Relaxed structures: YTi2Al4

In YTi2Al4, every Ti atom was replaced by V, Zr or Hf. Each began in the structure of YTi2Al4, and the atoms and the lattice relaxed within its symmetry.

YTi2Al4 (I4/mmm), relaxed in PBEsol (VASP):
{"group": "I4/mmm", "cell": {"a": 6.841, "c": 5.381}, "sites": [["Al", "8h", 0.1962, 0.1962, 0.5], ["Ti", "4d", 0, 0.5, 0.25], ["Y", "2a", 0, 0, 0]]}

YTi2Al4 (I4/mmm), relaxed in SOGGA (VASP):
{"group": "I4/mmm", "cell": {"a": 6.829, "c": 5.375}, "sites": [["Al", "8h", 0.196, 0.196, 0.5], ["Ti", "4d", 0, 0.5, 0.25], ["Y", "2a", 0, 0, 0]]}

YV2Al4 (I4/mmm), relaxed in PBEsol (VASP):
{"group": "I4/mmm", "cell": {"a": 6.69, "c": 5.152}, "sites": [["Al", "8h", 0.1966, 0.1966, 0.5], ["V", "4d", 0, 0.5, 0.25], ["Y", "2a", 0, 0, 0]]}

YV2Al4 (I4/mmm), relaxed in SOGGA (VASP):
{"group": "I4/mmm", "cell": {"a": 6.68, "c": 5.145}, "sites": [["Al", "8h", 0.1966, 0.1966, 0.5], ["V", "4d", 0, 0.5, 0.25], ["Y", "2a", 0, 0, 0]]}

YZr2Al4 (I4/mmm), relaxed in PBEsol (VASP):
{"group": "I4/mmm", "cell": {"a": 7.053, "c": 5.646}, "sites": [["Al", "8h", 0.1918, 0.1918, 0.5], ["Y", "2a", 0, 0, 0], ["Zr", "4d", 0, 0.5, 0.25]]}

YZr2Al4 (I4/mmm), relaxed in SOGGA (VASP):
{"group": "I4/mmm", "cell": {"a": 7.049, "c": 5.616}, "sites": [["Al", "8h", 0.1916, 0.1916, 0.5], ["Y", "2a", 0, 0, 0], ["Zr", "4d", 0, 0.5, 0.25]]}

YHf2Al4 (I4/mmm), relaxed in PBEsol (VASP):
{"group": "I4/mmm", "cell": {"a": 6.97, "c": 5.694}, "sites": [["Al", "8h", 0.1939, 0.1939, 0.5], ["Hf", "4d", 0, 0.5, 0.25], ["Y", "2a", 0, 0, 0]]}

YHf2Al4 (I4/mmm), relaxed in SOGGA (VASP):
{"group": "I4/mmm", "cell": {"a": 6.962, "c": 5.684}, "sites": [["Al", "8h", 0.1937, 0.1937, 0.5], ["Hf", "4d", 0, 0.5, 0.25], ["Y", "2a", 0, 0, 0]]}

YV2Al4 (I4/mmm), held on the lattice of YTi2Al4, relaxed in r2SCAN (VASP):
{"group": "I4/mmm", "cell": {"a": 6.866, "c": 5.436}, "sites": [["Al", "8h", 0.1961, 0.1961, 0.5], ["V", "4d", 0, 0.5, 0.25], ["Y", "2a", 0, 0, 0]]}

YV2Al4 (I4/mmm), held on the lattice of YTi2Al4, relaxed in PBEsol (VASP):
{"group": "I4/mmm", "cell": {"a": 6.841, "c": 5.381}, "sites": [["Al", "8h", 0.1968, 0.1968, 0.5], ["V", "4d", 0, 0.5, 0.25], ["Y", "2a", 0, 0, 0]]}

YV2Al4 (I4/mmm), held on the lattice of YTi2Al4, relaxed in SOGGA (VASP):
{"group": "I4/mmm", "cell": {"a": 6.829, "c": 5.375}, "sites": [["Al", "8h", 0.1968, 0.1968, 0.5], ["V", "4d", 0, 0.5, 0.25], ["Y", "2a", 0, 0, 0]]}
